Relaxed point defects in Lu5Ni2Sn (I4/mcm)

Each is one defect in a periodic cell, named by the atoms that it adds and removes. Nearby atoms may have rearranged, and its site needn't be the most stable one. Unless it was free, the lattice is the bulk crystal's, which may come from another functional.

One interstitial H atom (HLu10Ni4Sn2), relaxed in r2SCAN with the lattice free:
17
Lattice="-7.394 0 0.0001 -7.394 -7.3939 0 18.4851 18.4847 6.6009" pbc="T T T"
Lu -2.497 -1.21 1.75
Lu -4.819 1.112 1.75
Lu -1.134 2.475 1.792
Lu 1.212 4.821 1.792
Sn -3.658 3.648 3.273
H 0.039 3.648 3.273
Sn 0.039 7.345 3.273
Lu 2.575 6.183 4.796
Lu 4.897 8.506 4.796
Lu 8.606 9.869 4.754
Lu 6.26 12.215 4.754
Lu 3.736 11.042 6.573
Ni 8.394 12.003 6.573
Ni 12.091 13.778 6.574
Lu 7.433 14.739 6.574
Ni 10.169 15.7 6.574
Ni 13.866 17.475 6.573
